Relaxed point defects in SiSe2 (C2/c)

Each is one defect in a periodic cell, named by the atoms that it adds and removes. Nearby atoms may have rearranged, and its site needn't be the most stable one. Unless it was free, the lattice is the bulk crystal's, which may come from another functional.

One Se vacancy (Se31Si16, charge -2), relaxed in r2SCAN+rVV10:
47
Lattice="0 -10.1576 0 -10.1582 0 -0.0001 2.5394 0 -12.5496" pbc="T T T"
Se -0.85 -5.739 -12.269
Se -3.267 -8.326 -12.229
Se -5.742 -0.697 -12.06
Se 2.241 -3.592 -11.801
Si -2.002 -6.923 -10.897
Si -4.431 -9.55 -10.729
Si -6.966 -1.991 -10.581
Si 1.424 -4.937 -9.994
Se -3.434 -5.567 -9.663
Se 1.659 -0.587 -9.588
Se -0.539 -8.002 -9.461
Se -2.975 -0.717 -9.544
Se -5.913 -8.411 -9.416
Se -0.447 -3.664 -9.206
Se -5.488 -2.838 -9.086
Si -4.557 -6.965 -8.302
Si -7.166 -4.183 -8.26
Si -1.872 -9.372 -8.245
Si 0.62 -2.018 -8.135
Se -5.943 -5.745 -6.935
Se -3.251 -8.182 -6.806
Se -0.658 -0.547 -6.803
Se -8.178 -2.958 -6.535
Se 0.595 -6.962 -5.91
Se -4.415 -1.846 -5.869
Se -6.996 -9.502 -5.8
Se -1.92 -4.405 -5.821
Si -8.317 -8.209 -4.421
Si -0.621 -5.696 -4.414
Si -3.206 -3.133 -4.393
Si -5.679 -0.618 -4.388
Se -4.567 -4.548 -3.263
Se 0.499 -9.609 -3.23
Se -4.339 -9.385 -3.186
Se -9.429 -4.317 -3.205
Se -6.875 -7.091 -3.079
Se -2.056 -6.798 -3.047
Se -1.766 -2.042 -3.017
Se -7.093 -1.743 -3.017
Si -0.651 -8.173 -1.885
Si -8.278 -5.749 -1.869
Si -5.686 -3.143 -1.877
Si -3.19 -0.681 -1.863
Se -1.914 -9.509 -0.493
Se -6.995 -4.43 -0.493
Se -9.529 -6.995 -0.393
Se -4.395 -1.964 -0.388

One Se vacancy (Se31Si16, charge -1, atomic moments summing to 0.5 μB), loosely relaxed in r2SCAN+rVV10:
47
Lattice="0 -10.1576 0 -10.1582 0 -0.0001 2.5394 0 -12.5496" pbc="T T T"
Se -3.102 -8.263 -12.194
Se -5.715 -0.631 -12.1
Se -0.585 -5.709 -11.988
Se 2.105 -3.377 -11.949
Si -4.405 -9.47 -10.759
Si -1.9 -6.942 -10.722
Si -6.974 -1.898 -10.626
Si 1.181 -4.654 -10.201
Se -5.897 -8.247 -9.551
Se -3.298 -5.54 -9.537
Se -3.084 -0.669 -9.475
Se 1.78 -0.476 -9.476
Se -0.484 -8.044 -9.294
Se -0.583 -3.417 -9.296
Se -5.546 -3.022 -9.276
Si -7.262 -4.262 -8.387
Si -4.553 -6.94 -8.287
Si -1.936 -9.372 -8.153
Si 0.618 -1.919 -8.13
Se -6.032 -5.74 -6.997
Se -0.688 -0.561 -6.756
Se -3.337 -8.182 -6.742
Se -8.251 -3.077 -6.627
Se 0.596 -7.005 -5.876
Se -4.429 -1.912 -5.879
Se -6.998 -9.55 -5.805
Se -1.928 -4.476 -5.807
Si -8.303 -8.26 -4.409
Si -0.62 -5.739 -4.388
Si -3.211 -3.185 -4.4
Si -5.674 -0.665 -4.399
Se 0.523 -9.656 -3.208
Se -4.331 -9.435 -3.194
Se -4.559 -4.596 -3.247
Se -9.426 -4.344 -3.201
Se -6.852 -7.132 -3.084
Se -2.054 -6.858 -3.032
Se -1.757 -2.088 -3.043
Se -7.098 -1.801 -3.047
Si -0.632 -8.218 -1.88
Si -8.257 -5.784 -1.889
Si -5.681 -3.167 -1.889
Si -3.169 -0.726 -1.877
Se -1.89 -9.562 -0.49
Se -6.962 -4.48 -0.502
Se -9.506 -7.017 -0.4
Se -4.393 -1.988 -0.397

One Si vacancy (Se32Si15, charge -4), loosely relaxed in r2SCAN+rVV10:
47
Lattice="0 -10.1576 0 -10.1582 0 -0.0001 2.5394 0 -12.5496" pbc="T T T"
Se 1.872 -3.063 -12.16
Se -3.151 -8.224 -12.084
Se -0.721 -5.633 -12.088
Se -5.887 -0.378 -12.065
Si -6.786 -2.089 -10.653
Si -4.496 -9.426 -10.627
Si -1.819 -7.009 -10.632
Si 0.744 -4.441 -10.608
Se -5.259 -3.412 -9.888
Se -0.371 -8.425 -9.562
Se -0.685 -2.968 -9.542
Se -5.798 -8.028 -9.418
Se -3.282 -0.766 -9.406
Se -8.245 -5.667 -9.338
Se -2.938 -5.654 -9.228
Se -7.935 -0.738 -9.186
Si -1.866 -9.548 -8.251
Si -4.379 -6.94 -7.953
Si 0.807 -2.124 -7.996
Se -0.617 -0.657 -6.845
Se -3.031 -8.341 -6.709
Se -5.546 -5.768 -6.587
Se -8.463 -3.201 -6.355
Se 0.711 -6.904 -5.938
Se -1.952 -4.427 -5.853
Se -4.582 -1.959 -5.936
Se -7.023 -9.503 -5.819
Si -0.578 -5.669 -4.481
Si -3.323 -3.207 -4.466
Si -8.323 -8.212 -4.425
Si -5.754 -0.672 -4.438
Se 0.456 -9.613 -3.257
Se -4.398 -9.431 -3.241
Se -2.054 -6.831 -3.174
Se -4.668 -4.565 -3.229
Se -9.435 -4.315 -3.209
Se -1.872 -2.057 -3.132
Se -6.934 -7.161 -2.966
Se -7.168 -1.736 -3.021
Si -0.687 -8.165 -1.926
Si -5.771 -3.123 -1.864
Si -3.249 -0.711 -1.91
Si -8.35 -5.756 -1.843
Se -1.964 -9.518 -0.559
Se -9.674 -6.944 -0.377
Se -7.12 -4.366 -0.445
Se -4.472 -1.92 -0.386

One Si vacancy (Se32Si15, charge -3, atomic moments summing to 0.6 μB), relaxed in r2SCAN+rVV10:
47
Lattice="0 -10.1576 0 -10.1582 0 -0.0001 2.5394 0 -12.5496" pbc="T T T"
Se 1.83 -2.996 -12.233
Se -3.13 -8.221 -12.096
Se -0.65 -5.67 -12.061
Se -5.757 -0.52 -12.055
Si 0.768 -4.38 -10.681
Si -4.435 -9.46 -10.632
Si -1.868 -6.969 -10.611
Si -6.955 -1.983 -10.648
Se -5.73 -3.457 -9.587
Se -0.399 -8.303 -9.482
Se -7.941 -5.54 -9.529
Se -3.17 -0.802 -9.47
Se -5.785 -8.154 -9.394
Se -0.668 -3.114 -9.438
Se -3.101 -5.607 -9.314
Se -8.14 -0.587 -9.284
Si -1.854 -9.554 -8.213
Si -4.416 -6.955 -7.974
Si 0.815 -2.083 -7.988
Se -0.624 -0.669 -6.803
Se -3.066 -8.34 -6.723
Se -5.602 -5.778 -6.625
Se -8.35 -3.163 -6.422
Se 0.683 -6.937 -5.919
Se -4.57 -1.966 -5.935
Se -7.017 -9.504 -5.802
Se -1.954 -4.45 -5.848
Si -0.586 -5.683 -4.463
Si -3.31 -3.205 -4.462
Si -8.311 -8.213 -4.407
Si -5.742 -0.681 -4.434
Se 0.478 -9.612 -3.233
Se -4.383 -9.443 -3.237
Se -4.658 -4.58 -3.243
Se -9.403 -4.314 -3.238
Se -2.051 -6.823 -3.136
Se -1.845 -2.066 -3.139
Se -6.911 -7.157 -2.958
Se -7.158 -1.74 -3.008
Si -0.674 -8.167 -1.914
Si -8.334 -5.753 -1.85
Si -5.753 -3.132 -1.879
Si -3.219 -0.717 -1.916
Se -1.947 -9.522 -0.546
Se -7.053 -4.417 -0.465
Se -9.649 -6.937 -0.376
Se -4.442 -1.944 -0.404

One interstitial Se atom (Se33Si16, charge -2), loosely relaxed in r2SCAN+rVV10:
49
Lattice="0 -10.1576 0 -10.1582 0 -0.0001 2.5394 0 -12.5496" pbc="T T T"
Se -6.468 -8.709 -12.306
Se -3.167 -8.033 -12.132
Se -6.74 -6.362 -12.113
Se 1.934 -3.286 -12.094
Se -0.577 -5.703 -12.019
Se -5.372 -1.194 -12.029
Si -4.672 -9.255 -10.853
Si -6.894 -2.116 -10.659
Si -1.84 -7.01 -10.623
Si 0.655 -4.428 -10.585
Se -0.416 -8.416 -9.555
Se -0.749 -2.98 -9.531
Se -3.322 -0.593 -9.541
Se -8.065 -0.549 -9.5
Se -5.549 -3.434 -9.387
Se -2.956 -5.589 -9.228
Se -5.794 -8.119 -9.147
Se 1.706 -5.842 -9.129
Si -1.93 -9.52 -8.265
Si 0.748 -1.885 -8.23
Si -4.276 -6.978 -7.983
Si -6.995 -4.482 -8.018
Se -0.576 -0.613 -6.863
Se -2.936 -8.251 -6.616
Se -5.633 -5.686 -6.583
Se -8.226 -3.082 -6.648
Se -4.444 -1.883 -5.933
Se -6.916 -9.384 -5.846
Se 0.789 -6.792 -5.801
Se -1.823 -4.337 -5.836
Si -5.742 -0.647 -4.474
Si -8.352 -8.296 -4.365
Si -0.703 -5.749 -4.365
Si -3.235 -3.172 -4.443
Se 0.355 -9.817 -3.612
Se -2.22 -7.093 -3.434
Se -4.531 -9.407 -3.178
Se -4.487 -4.6 -3.201
Se -7.179 -1.89 -3.237
Se -1.86 -1.975 -3.107
Se 0.442 -4.427 -2.897
Se -7.061 -7.261 -2.77
Si -0.53 -8.187 -2.146
Si -5.728 -3.129 -1.98
Si -3.257 -0.636 -1.91
Si -8.478 -5.872 -1.643
Se -1.896 -9.509 -0.658
Se -6.927 -4.443 -0.567
Se -4.521 -1.878 -0.47

One interstitial Si atom (Se32Si17, charge +4), loosely relaxed in r2SCAN+rVV10:
49
Lattice="0 -10.1576 0 -10.1582 0 -0.0001 2.5394 0 -12.5496" pbc="T T T"
Se 1.781 -3.085 -12.253
Se -3.209 -8.228 -12.193
Se -0.671 -5.782 -12.132
Se -5.716 -0.623 -12.136
Si 0.072 -1.55 -11.465
Si -4.412 -9.485 -10.707
Si -2.005 -7.011 -10.664
Si 0.687 -4.627 -10.746
Si -6.922 -1.9 -10.71
Se -0.77 -3.114 -9.682
Se 1.588 -0.5 -9.713
Se -8.066 -5.911 -9.594
Se -3.066 -0.742 -9.493
Se -5.872 -8.394 -9.359
Se -3.299 -5.586 -9.442
Se -0.546 -8.144 -9.317
Se -5.615 -3.064 -9.341
Si -7.028 -4.447 -8.174
Si -1.974 -9.448 -8.108
Si -4.47 -7.046 -8.137
Si 0.555 -1.924 -8.11
Se -5.77 -5.724 -6.751
Se -8.368 -3.226 -6.736
Se -0.694 -0.646 -6.719
Se -3.24 -8.268 -6.619
Se 0.643 -7.049 -5.871
Se -7.03 -9.644 -5.807
Se -1.908 -4.526 -5.76
Se -4.474 -2.044 -5.822
Si -8.243 -8.272 -4.396
Si -0.555 -5.787 -4.369
Si -3.161 -3.218 -4.353
Si -5.679 -0.707 -4.407
Se -4.494 -9.317 -3.221
Se -6.807 -6.994 -3.176
Se -9.405 -9.747 -3.084
Se -1.947 -7.093 -3.102
Se -9.511 -4.319 -3.106
Se -1.769 -1.924 -3.056
Se -4.243 -4.681 -2.965
Se -6.977 -1.861 -2.882
Si -3.233 -0.556 -1.999
Si -0.452 -8.27 -1.856
Si -8.228 -5.771 -1.889
Si -5.638 -3.346 -1.844
Se -2.034 -9.452 -0.478
Se -9.43 -7.011 -0.363
Se -6.953 -4.527 -0.408
Se -4.513 -1.669 -0.344

One interstitial Si atom (Se32Si17, charge +2), loosely relaxed in r2SCAN+rVV10:
49
Lattice="0 -10.1576 0 -10.1582 0 -0.0001 2.5394 0 -12.5496" pbc="T T T"
Se 1.916 -3.145 -12.18
Se -2.956 -8.438 -12.116
Se -0.617 -5.673 -12.09
Se -5.731 -0.614 -12.085
Si -1.246 -0.037 -11.172
Si -4.513 -9.479 -10.667
Si -1.908 -6.881 -10.655
Si 0.672 -4.355 -10.683
Si -7.048 -1.9 -10.673
Se -5.87 -8.156 -9.483
Se -3.248 -5.522 -9.49
Se -3.105 -0.73 -9.45
Se -0.502 -8.265 -9.432
Se 1.891 -5.781 -9.404
Se -5.609 -3.098 -9.388
Se -0.775 -3.113 -9.413
Se 1.857 -0.45 -9.416
Si -4.451 -6.943 -8.165
Si -7.032 -4.354 -8.128
Si 0.661 -1.898 -8.12
Si -1.93 -9.448 -8.019
Se -3.209 -8.178 -6.653
Se -5.721 -5.667 -6.748
Se -0.632 -0.607 -6.689
Se -8.264 -3.119 -6.627
Se 0.65 -6.971 -5.923
Se -1.921 -4.438 -5.854
Se -4.456 -1.898 -5.862
Se -6.957 -9.509 -5.826
Si -8.262 -8.211 -4.43
Si -0.596 -5.708 -4.45
Si -3.194 -3.166 -4.413
Si -5.69 -0.632 -4.389
Se 0.612 -9.619 -3.19
Se -2.042 -6.902 -3.16
Se -9.47 -4.298 -3.22
Se -4.408 -9.401 -3.107
Se -6.832 -7.032 -3.122
Se -4.454 -4.569 -3.138
Se -1.721 -1.989 -3.141
Se -7.141 -1.785 -3.069
Si -0.579 -8.139 -1.952
Si -8.266 -5.726 -1.933
Si -5.759 -3.163 -1.936
Si -3.131 -0.702 -1.939
Se -1.811 -9.561 -0.531
Se -7.005 -4.44 -0.493
Se -9.524 -6.935 -0.43
Se -4.356 -1.99 -0.421

One interstitial Si atom (Se32Si17, charge +1, atomic moments summing to 0.5 μB), relaxed in r2SCAN+rVV10:
49
Lattice="0 -10.1576 0 -10.1582 0 -0.0001 2.5394 0 -12.5496" pbc="T T T"
Se 1.888 -3.114 -12.175
Se -2.991 -8.397 -12.076
Se -0.551 -5.616 -12.088
Se -5.798 -0.681 -12.088
Si -1.328 -10.086 -11.148
Si -4.554 -9.527 -10.726
Si -1.863 -6.848 -10.719
Si 0.683 -4.318 -10.686
Si -7.082 -1.913 -10.676
Se -5.873 -8.2 -9.475
Se -3.203 -5.52 -9.49
Se -0.518 -8.27 -9.44
Se 1.892 -5.775 -9.42
Se -5.617 -3.106 -9.409
Se -0.768 -3.111 -9.39
Se -3.114 -0.715 -9.446
Se 1.858 -0.461 -9.392
Si -4.428 -6.964 -8.221
Si -7.016 -4.373 -8.147
Si 0.663 -1.903 -8.103
Si -1.913 -9.474 -8.008
Se -5.693 -5.689 -6.776
Se -3.197 -8.175 -6.671
Se -8.244 -3.141 -6.634
Se -0.616 -0.623 -6.642
Se 0.658 -6.96 -5.926
Se -4.445 -1.889 -5.867
Se -6.949 -9.508 -5.819
Se -1.907 -4.421 -5.842
Si -8.266 -8.215 -4.433
Si -0.589 -5.704 -4.445
Si -3.194 -3.156 -4.407
Si -5.682 -0.633 -4.384
Se 0.602 -9.626 -3.208
Se -4.481 -4.576 -3.187
Se -9.458 -4.301 -3.213
Se -4.393 -9.4 -3.117
Se -6.834 -7.051 -3.115
Se -2.03 -6.888 -3.149
Se -1.74 -2 -3.095
Se -7.133 -1.789 -3.071
Si -0.579 -8.155 -1.947
Si -8.26 -5.737 -1.925
Si -5.739 -3.167 -1.932
Si -3.151 -0.696 -1.897
Se -1.837 -9.531 -0.511
Se -6.988 -4.456 -0.5
Se -9.511 -6.954 -0.433
Se -4.394 -1.978 -0.406

Se in place of one Si atom (Se33Si15, charge +2), loosely relaxed in r2SCAN+rVV10:
48
Lattice="0 -10.1576 0 -10.1582 0 -0.0001 2.5394 0 -12.5496" pbc="T T T"
Se -3.057 -8.51 -12.326
Se -0.428 -5.966 -12.257
Se -5.776 -0.628 -12.025
Se 1.134 -2.621 -11.473
Si -1.77 -7.258 -10.956
Si -4.317 -9.56 -10.716
Si 0.365 -4.623 -10.573
Si -7.065 -1.766 -10.495
Se -3.188 -5.605 -9.91
Se -5.633 -7.935 -9.726
Se -5.652 -3.243 -9.523
Se -0.479 -8.322 -9.438
Se 1.869 -5.851 -9.391
Se -1.525 -3.972 -9.388
Se -3.226 -0.773 -9.25
Se -7.799 -0.185 -8.999
Si -4.331 -6.908 -8.162
Si -7.053 -4.394 -8.165
Se 0.699 -1.731 -8.167
Si -1.939 -9.447 -8.112
Se -5.639 -5.616 -6.793
Se -3.08 -8.06 -6.66
Se -8.277 -3.131 -6.589
Se -0.59 -0.462 -6.579
Se 0.707 -6.955 -5.921
Se -6.916 -9.504 -5.794
Se -1.892 -4.421 -5.797
Se -4.4 -1.895 -5.845
Si -8.252 -8.23 -4.412
Si -0.569 -5.73 -4.433
Si -3.186 -3.175 -4.352
Si -5.655 -0.65 -4.369
Se 0.574 -9.667 -3.255
Se -4.331 -9.416 -3.162
Se -2.023 -6.923 -3.167
Se -4.515 -4.599 -3.188
Se -9.419 -4.321 -3.228
Se -6.806 -7.106 -3.087
Se -7.117 -1.782 -3.056
Se -1.738 -2.067 -2.997
Si -0.609 -8.234 -1.949
Si -8.244 -5.775 -1.934
Si -5.711 -3.158 -1.909
Si -3.174 -0.72 -1.865
Se -1.843 -9.563 -0.507
Se -9.524 -6.994 -0.465
Se -7.021 -4.444 -0.514
Se -4.459 -1.962 -0.392

Se in place of one Si atom (Se33Si15, charge +1, atomic moments summing to 0.6 μB), loosely relaxed in r2SCAN+rVV10:
48
Lattice="0 -10.1576 0 -10.1582 0 -0.0001 2.5394 0 -12.5496" pbc="T T T"
Se -3.111 -8.332 -12.302
Se -0.524 -5.794 -12.168
Se -5.682 -0.71 -12.116
Se 1.281 -2.582 -11.523
Si -4.329 -9.563 -10.801
Si -1.835 -7.124 -10.846
Si 0.402 -4.499 -10.504
Si -6.972 -1.698 -10.485
Se -5.783 -8.158 -9.7
Se -3.208 -5.621 -9.728
Se -0.475 -8.317 -9.472
Se -8.226 -5.842 -9.492
Se -5.603 -3.239 -9.529
Se -3.155 -0.786 -9.416
Se -1.244 -3.787 -9.113
Se -7.685 -0.113 -9.016
Si -4.411 -6.995 -8.252
Se 0.632 -1.847 -8.335
Si -1.936 -9.482 -8.183
Si -7.014 -4.423 -8.211
Se -5.681 -5.706 -6.82
Se -3.161 -8.173 -6.734
Se -8.272 -3.145 -6.701
Se -0.645 -0.582 -6.695
Se 0.666 -6.988 -5.908
Se -6.937 -9.525 -5.767
Se -1.922 -4.445 -5.767
Se -4.409 -1.913 -5.83
Si -8.27 -8.24 -4.4
Si -0.588 -5.75 -4.416
Si -5.658 -0.66 -4.356
Si -3.193 -3.177 -4.326
Se 0.585 -9.671 -3.211
Se -9.447 -4.328 -3.216
Se -4.369 -9.413 -3.127
Se -6.823 -7.078 -3.107
Se -2.035 -6.939 -3.143
Se -4.497 -4.599 -3.135
Se -7.116 -1.824 -3.07
Se -1.748 -2.036 -2.994
Si -0.613 -8.232 -1.925
Si -8.255 -5.768 -1.922
Si -5.707 -3.154 -1.875
Si -3.181 -0.7 -1.84
Se -1.868 -9.528 -0.482
Se -7.02 -4.452 -0.498
Se -9.531 -6.984 -0.45
Se -4.462 -1.937 -0.367

Si in place of one Se atom (Se31Si17, charge -2), loosely relaxed in r2SCAN+rVV10:
48
Lattice="0 -10.1576 0 -10.1582 0 -0.0001 2.5394 0 -12.5496" pbc="T T T"
Se -3.172 -8.274 -12.22
Se -0.576 -5.651 -12.049
Se 1.999 -3.153 -12.03
Se -5.772 -0.413 -11.835
Si -1.924 -7.015 -10.772
Si 0.834 -4.56 -10.514
Si -6.945 -1.898 -10.527
Si -4.382 -9.229 -10.432
Se -6.89 -7.391 -9.718
Se -3.087 -0.803 -9.59
Se -0.519 -8.336 -9.534
Se -3.3 -5.72 -9.541
Se -0.683 -3.257 -9.306
Se -5.541 -3.168 -9.288
Se -8.233 -0.515 -9.259
Si 1.647 -5.918 -8.82
Si -4.795 -7.309 -8.7
Si -1.958 -9.565 -8.231
Si -6.966 -4.438 -7.982
Si 0.691 -1.967 -8.024
Se -3.438 -8.374 -6.963
Se -5.463 -5.74 -6.839
Se -0.664 -0.601 -6.722
Se -8.161 -3.058 -6.486
Se 0.804 -6.934 -5.958
Se -4.407 -1.96 -5.882
Se -6.938 -9.537 -5.806
Se -1.846 -4.449 -5.843
Si -0.525 -5.764 -4.472
Si -8.225 -8.23 -4.391
Si -3.138 -3.188 -4.405
Si -5.66 -0.699 -4.416
Se -1.969 -7.138 -3.376
Se -6.798 -6.947 -3.168
Se -1.755 -1.882 -3.151
Se -9.38 -9.713 -3.101
Se -4.493 -9.423 -3.1
Se -4.292 -4.619 -3.07
Se 0.562 -4.322 -3.095
Se -7.041 -1.979 -3.138
Si -0.576 -8.271 -1.977
Si -8.249 -5.732 -1.923
Si -5.608 -3.196 -1.868
Si -3.193 -0.674 -1.874
Se -1.897 -9.493 -0.527
Se -9.536 -6.989 -0.496
Se -6.959 -4.455 -0.489
Se -4.399 -1.932 -0.379

Si in place of one Se atom (Se31Si17, charge -1, atomic moments summing to 0.5 μB), loosely relaxed in r2SCAN+rVV10:
48
Lattice="0 -10.1576 0 -10.1582 0 -0.0001 2.5394 0 -12.5496" pbc="T T T"
Se -3.127 -8.309 -12.18
Se -0.644 -5.643 -12.091
Se 2.012 -3.162 -12.03
Se -5.74 -0.452 -11.794
Si -1.944 -6.992 -10.743
Si 0.753 -4.524 -10.622
Si -6.963 -1.896 -10.492
Si -4.338 -9.267 -10.404
Se -6.859 -7.472 -9.735
Se -3.366 -5.707 -9.551
Se -2.979 -0.791 -9.569
Se -0.484 -8.171 -9.409
Se -0.691 -3.317 -9.276
Se 1.859 -0.525 -9.268
Se -5.567 -3.158 -9.227
Si 1.831 -5.86 -9.058
Si -4.761 -7.339 -8.658
Si -1.92 -9.524 -8.178
Si 0.672 -1.986 -8.007
Si -6.941 -4.438 -7.879
Se -3.433 -8.374 -6.914
Se -5.487 -5.804 -6.791
Se -0.651 -0.609 -6.693
Se -8.209 -3.104 -6.453
Se 0.711 -6.987 -5.958
Se -1.885 -4.456 -5.852
Se -4.415 -1.954 -5.873
Se -6.929 -9.559 -5.843
Si -8.205 -8.234 -4.457
Si -0.571 -5.755 -4.479
Si -3.145 -3.18 -4.399
Si -5.663 -0.694 -4.407
Se -1.989 -7.131 -3.358
Se -6.813 -6.907 -3.255
Se -9.371 -9.68 -3.151
Se -1.755 -1.866 -3.166
Se -4.511 -9.409 -3.088
Se -4.283 -4.614 -3.058
Se 0.551 -4.319 -3.129
Se -7.049 -1.976 -3.137
Si -0.569 -8.264 -1.99
Si -8.253 -5.726 -1.959
Si -5.608 -3.187 -1.873
Si -3.193 -0.665 -1.882
Se -1.858 -9.512 -0.537
Se -9.516 -6.989 -0.518
Se -6.963 -4.468 -0.514
Se -4.399 -1.922 -0.381
